Relaxed structures: P-3m1 La2O3(0001) on P-31m SrSb2O6(11-20)

7 cells of La2O3(0001) on 2 of SrSb2O6(11-20), with [1-540] along [1-101]; the film is strained by +3.0% and +1.8% in the plane and −3.2% along its normal. The learned potential PET-MAD placed the film on the substrate, for up to three pairs of terminations. DFT then relaxed up to 6 Å on each side of the interface, with the rest of the substrate held and the rest of the film rigid, and the same atoms of each slab alone.

The interface (42 La, 147 O, 28 Sb and 14 Sr atoms), relaxed in r2SCAN+rVV10:
231
Lattice="5.3474 9.1558 0 -5.3474 9.1558 0 0 0 50.4" pbc="T T F"
O -3.76 7.448 7.53
O 1.588 7.448 7.53
O -3.759 10.859 7.533
O 1.588 10.859 7.533
O 1.15 4.577 8.115
O 1.15 13.732 8.115
Sr -5.229 9.154 8.546
Sr 0.118 9.154 8.546
Sb -3.043 6.115 8.595
Sb 2.304 6.115 8.595
Sb -3.044 12.194 8.597
Sb 2.303 12.194 8.597
O -1.768 4.576 8.861
O -1.768 13.732 8.861
O -1.649 7.312 9.522
O 3.698 7.312 9.522
O -1.65 10.996 9.523
O 3.697 10.996 9.523
O 1.461 2.849 10.357
O 1.457 6.308 10.352
O 1.461 12.005 10.357
O 1.457 15.464 10.352
O -3.776 9.155 10.564
O 1.571 9.155 10.564
Sr -0.131 4.577 11.118
Sr -0.131 13.733 11.118
Sb -2.668 7.623 11.218
Sb 2.68 7.623 11.218
Sb -2.666 10.686 11.22
Sb 2.681 10.686 11.22
O -1.534 9.153 11.822
O 3.814 9.153 11.822
O -1.559 2.849 12.22
O -1.562 6.303 12.219
O -1.559 12.005 12.22
O -1.562 15.459 12.219
O -3.781 7.43 12.873
O 1.566 7.43 12.873
O -3.781 10.881 12.873
O 1.566 10.881 12.873
O 1.566 4.578 13.219
O 1.566 13.734 13.219
Sr 0 0 13.87
Sb -2.674 6.104 13.87
Sb 2.674 6.104 13.87
Sr 0 9.156 13.87
Sb -2.674 12.208 13.87
Sb 2.674 12.208 13.87
O -1.566 4.578 14.52
O -1.566 13.734 14.52
O -1.566 7.43 14.866
O 3.781 7.43 14.866
O -1.566 10.881 14.866
O 3.781 10.881 14.866
O 1.566 2.852 15.517
O 1.566 6.303 15.517
O 1.566 12.008 15.517
O 1.566 15.459 15.517
O -3.781 9.156 15.862
O 1.566 9.156 15.862
Sr 0 4.578 16.513
Sb -2.674 7.63 16.513
Sb 2.674 7.63 16.513
Sb -2.674 10.682 16.513
Sb 2.674 10.682 16.513
Sr 0 13.734 16.513
O -1.566 9.156 17.163
O 3.781 9.156 17.163
O -1.566 2.852 17.509
O -1.566 6.303 17.509
O -1.566 12.008 17.509
O -1.566 15.459 17.509
O -3.781 7.43 18.16
O 1.566 7.43 18.16
O -3.781 10.881 18.16
O 1.566 10.881 18.16
O 1.566 4.578 18.505
O 1.566 13.734 18.505
Sr 0 0 19.156
Sb -2.674 6.104 19.156
Sb 2.674 6.104 19.156
Sr 0 9.156 19.156
Sb -2.674 12.208 19.156
Sb 2.674 12.208 19.156
O -1.566 4.578 19.806
O -1.566 13.734 19.806
O -1.589 7.469 20.113
O 3.743 10.851 20.133
O 3.752 7.441 20.15
O -1.565 10.903 20.167
O 1.589 2.886 20.828
O 1.558 6.278 20.807
O 1.532 11.989 20.777
O 1.588 15.46 20.821
O 1.5 9.122 21.241
O -3.81 9.216 21.189
Sb -2.68 7.689 21.745
Sb 2.67 7.572 21.827
Sb -2.643 10.748 21.841
Sb 2.633 10.679 21.778
Sr -0.014 13.696 21.797
Sr 0.1 4.538 21.963
O -1.554 9.174 22.367
O 3.76 9.153 22.36
O -1.595 2.831 22.751
O -1.4 6.462 22.777
O -1.486 15.445 22.77
O -1.455 11.929 22.901
O -3.7 7.424 23.426
O 1.538 10.932 23.445
O 1.658 7.38 23.509
O -3.713 10.87 23.493
O 1.871 4.533 23.775
O 1.629 13.764 23.751
Sr 5.277 9.224 24.135
Sr 0.061 9.193 24.151
Sb -2.539 6.041 24.29
Sb 2.867 6.1 24.541
Sb 2.713 12.154 24.488
Sb -2.562 12.096 24.626
O -1.396 4.56 24.944
O 4.082 7.43 25.299
O 3.782 10.821 25.383
O -1.504 13.662 25.415
O -1.479 10.724 25.544
O -2.489 6.992 25.922
O 1.564 2.807 26.135
O 1.722 6.23 26.109
O 1.769 12.463 26.176
O 0.849 8.882 26.484
La -0.227 6.98 27.314
La 3.115 8.367 27.291
La -1.253 3.007 27.434
La 0.255 10.968 27.39
La 0.925 14.833 27.383
La -3.408 9.825 27.492
La 2.482 4.522 27.67
O -0.442 0.774 27.929
O 0.134 4.793 28.051
O -1.203 15.505 28.085
O -3.877 7.699 28.4
O -2.681 4.846 28.625
O -1.27 9.466 28.767
O 2.191 10.648 28.8
O -0.462 12.816 28.794
O 1.531 7.09 28.889
O -3.687 11.631 28.934
La -0.375 0.996 30.389
La 0.323 4.929 30.448
La -2.749 7.468 30.415
La 1.092 8.85 30.431
La 1.771 12.679 30.381
La -1.221 15.369 30.442
La -1.919 11.38 30.455
O -1.173 3.133 30.922
O 2.586 4.528 30.97
O -0.495 7.046 31.038
O 3.438 8.425 30.983
O 1.011 14.935 31.046
O -3.539 9.597 31.077
O 0.307 10.961 31.159
O -0.446 0.957 32.872
O 0.317 4.88 32.872
O -2.738 7.496 32.872
O 1.081 8.804 32.872
O -1.974 11.42 32.872
O 1.845 12.728 32.872
O -1.21 15.344 32.872
La -1.219 3.143 33.49
La -0.455 7.067 33.49
La 3.365 8.375 33.49
La -3.51 9.683 33.49
La 0.309 10.991 33.49
La -2.746 13.607 33.49
La 1.073 14.915 33.49
O 1.079 2.698 34.927
O -1.977 5.314 34.927
O 1.843 6.622 34.927
O -1.213 9.238 34.927
O 2.607 10.546 34.927
O -0.449 13.162 34.927
O 0.315 17.086 34.927
La -0.439 0.955 36.362
La 0.325 4.879 36.362
La -2.731 7.495 36.362
La 1.089 8.803 36.362
La -1.967 11.419 36.362
La 1.853 12.727 36.362
La -1.203 15.343 36.362
O -1.213 3.141 36.983
O -0.449 7.065 36.983
O 3.37 8.373 36.983
O -3.505 9.681 36.983
O 0.315 10.989 36.983
O -2.741 13.604 36.983
O 1.078 14.912 36.983
O -0.436 0.953 38.744
O 0.328 4.877 38.744
O -2.728 7.492 38.744
O 1.092 8.8 38.744
O -1.964 11.416 38.744
O 1.856 12.724 38.744
O -1.2 15.34 38.744
La -1.215 3.137 39.379
La -0.451 7.061 39.379
La 3.369 8.369 39.379
La -3.506 9.677 39.379
La 0.313 10.985 39.379
La -2.743 13.601 39.379
La 1.077 14.909 39.379
O 1.1 2.693 40.808
O -1.956 5.309 40.808
O 1.864 6.617 40.808
O -1.192 9.233 40.808
O 2.628 10.541 40.808
O -0.428 13.157 40.808
O 0.336 17.081 40.808
La -0.407 0.932 42.296
La 0.356 4.856 42.296
La -2.699 7.472 42.296
La 1.12 8.78 42.296
La -1.935 11.396 42.296
La 1.884 12.704 42.296
La -1.171 15.32 42.296
O -1.178 3.118 42.865
O -0.414 7.042 42.865
O 3.406 8.35 42.865
O -3.469 9.658 42.865
O 0.35 10.966 42.865
O -2.705 13.582 42.865
O 1.114 14.89 42.865

The strained slab of P-3m1 La2O3(0001) alone (42 La and 63 O atoms), relaxed in r2SCAN+rVV10:
105
Lattice="5.3474 9.1558 0 -5.3474 9.1558 0 0 0 30.24" pbc="T T F"
O -0.48 0.995 7.333
O -2.77 7.519 7.329
O -2 11.462 7.311
O 1.034 8.845 7.44
O -1.231 15.386 7.365
O 0.288 4.91 7.498
O 1.815 12.75 7.53
La 2.614 4.491 7.927
La 3.333 8.414 7.933
La -3.541 9.727 7.893
La 1.045 14.983 7.94
La -1.222 3.123 7.976
La -0.522 7.106 7.952
La 0.23 11.012 7.952
O -1.283 9.289 9.336
O 1.076 2.63 9.368
O -2.007 5.437 9.429
O 1.902 6.669 9.419
O 2.686 10.509 9.408
O -0.581 13.186 9.373
O 0.323 17.113 9.36
La -0.432 0.963 10.808
La 0.316 4.92 10.797
La -2.738 7.506 10.809
La 1.125 8.82 10.8
La -1.992 11.433 10.805
La 1.856 12.758 10.793
La -1.231 15.352 10.804
O -1.217 3.179 11.395
O 2.57 4.46 11.43
O -0.437 7.101 11.412
O 3.378 8.383 11.446
O -3.508 9.69 11.449
O 0.323 11.013 11.383
O 1.061 14.914 11.414
O -0.442 0.972 13.204
O 0.322 4.896 13.204
O -2.733 7.512 13.204
O 1.086 8.82 13.204
O -1.97 11.435 13.204
O 1.85 12.743 13.204
O -1.206 15.359 13.204
La -1.214 3.159 13.821
La 2.606 4.466 13.821
La -0.45 7.082 13.821
La 3.37 8.39 13.821
La -3.506 9.698 13.821
La 0.314 11.006 13.821
La 1.078 14.93 13.821
O 1.084 2.714 15.259
O -1.972 5.33 15.259
O 1.848 6.638 15.259
O -1.208 9.254 15.259
O 2.612 10.561 15.259
O -0.444 13.177 15.259
O 0.32 17.101 15.259
La -0.434 0.97 16.694
La 0.33 4.894 16.694
La -2.726 7.51 16.694
La 1.093 8.818 16.694
La -1.962 11.434 16.694
La 1.857 12.742 16.694
La -1.198 15.358 16.694
O -1.208 3.156 17.314
O -0.445 7.08 17.314
O 3.375 8.388 17.314
O -3.5 9.696 17.314
O 0.319 11.004 17.314
O -2.736 13.62 17.314
O 1.083 14.928 17.314
O -0.431 0.968 19.075
O 0.333 4.892 19.075
O -2.723 7.508 19.075
O 1.097 8.816 19.075
O -1.959 11.431 19.075
O 1.861 12.739 19.075
O -1.195 15.355 19.075
La -1.21 3.153 19.71
La -0.446 7.077 19.71
La 3.373 8.384 19.71
La -3.502 9.692 19.71
La 0.318 11 19.71
La -2.738 13.616 19.71
La 1.082 14.924 19.71
O 1.105 2.709 21.139
O -1.951 5.325 21.139
O 1.869 6.633 21.139
O -1.187 9.248 21.139
O 2.633 10.556 21.139
O -0.423 13.172 21.139
O 0.341 17.096 21.139
La -0.403 0.948 22.627
La 0.361 4.872 22.627
La -2.694 7.487 22.627
La 1.125 8.795 22.627
La -1.931 11.411 22.627
La 1.889 12.719 22.627
La -1.167 15.335 22.627
O -1.173 3.133 23.197
O -0.409 7.057 23.197
O 3.411 8.365 23.197
O -3.465 9.673 23.197
O 0.355 10.981 23.197
O -2.701 13.597 23.197
O 1.119 14.905 23.197
